Relaxed point defects in MgRu2O6 (P42/mnm)

Each is one defect in a periodic cell, named by the atoms that it adds and removes. Nearby atoms may have rearranged, and its site needn't be the most stable one. Unless it was free, the lattice is the bulk crystal's, which may come from another functional.

One interstitial Be atom (BeMg8O48Ru16, net moment 1.6 μB), relaxed in r2SCAN with the lattice free:
73
Lattice="0.0092 -9.1975 0 -4.6112 -4.5942 9.0484 -18.463 0.0182 18.0967" pbc="T T T"
O -0.771 -8.115 1.494
O -0.926 -3.651 1.589
O -3.755 -10.041 4.534
O -3.757 -5.43 4.531
Ru -4.611 -9.192 6.07
O -3.219 -7.83 6.102
O -5.987 -5.959 6.102
Ru -4.594 -4.597 6.07
O -3.233 -3.201 6.095
O -5.982 -1.391 6.095
O -5.551 -8.254 7.452
Ru -6.927 -6.887 7.498
O -5.536 -3.692 7.481
Ru -6.902 -2.322 7.494
Mg -4.62 -9.043 9.037
O -6.082 -6.054 9.047
Mg -9.218 -4.599 9.045
O -5.874 -10.721 9.09
O -7.754 -7.734 9.054
O -7.754 -3.122 9.069
Ru -7.009 -11.477 10.632
O -8.327 -10.114 10.61
O -10.124 -8.25 10.625
Ru -6.916 -6.879 10.588
O -8.313 -5.53 10.625
O -10.11 -3.666 10.61
O -7.836 -12.44 12.013
O -10.592 -10.538 12.013
Ru -9.203 -9.144 12.046
O -7.826 -7.807 12.005
O -10.611 -5.973 12.005
Ru -9.234 -4.636 12.046
O -10.059 -12.954 13.579
Mg -11.521 -11.471 13.591
O -10.062 -8.342 13.583
Mg -11.539 -6.916 13.567
O -12.992 -5.459 13.579
O -13.025 -0.833 13.591
Ru -13.851 -9.183 15.134
Ru -13.817 -4.588 15.134
O -12.457 -3.211 15.143
O -15.221 -1.362 15.143
O -12.458 -7.805 15.156
O -15.211 -5.966 15.156
O -12.915 -10.11 16.517
O -14.798 -8.251 16.535
Ru -16.155 -6.854 16.542
O -12.87 -5.52 16.535
O -14.753 -3.661 16.517
Ru -16.13 -2.29 16.546
Mg -13.831 -13.776 18.093
O -15.294 -10.641 18.102
O -17.174 -7.654 18.139
O -15.304 -6.054 18.117
O -16.975 -3.123 18.095
Mg -18.438 -0.134 18.085
Be -18.45 -6.881 18.822
Ru -16.132 -11.496 19.636
O -17.666 -5.665 19.591
O -17.511 -10.129 19.686
Ru -16.04 -6.897 19.681
O -17.056 -12.492 21.002
O -19.835 -10.468 21.002
Ru -18.398 -9.18 21.108
O -17.005 -7.84 21.058
O -19.895 -5.922 21.058
Ru -18.502 -4.582 21.108
O -19.288 -12.906 22.628
Mg -20.741 -11.449 22.616
O -19.263 -8.335 22.639
Mg -20.758 -6.894 22.64
O -22.117 -5.517 25.548
O -22.133 -10.079 25.577
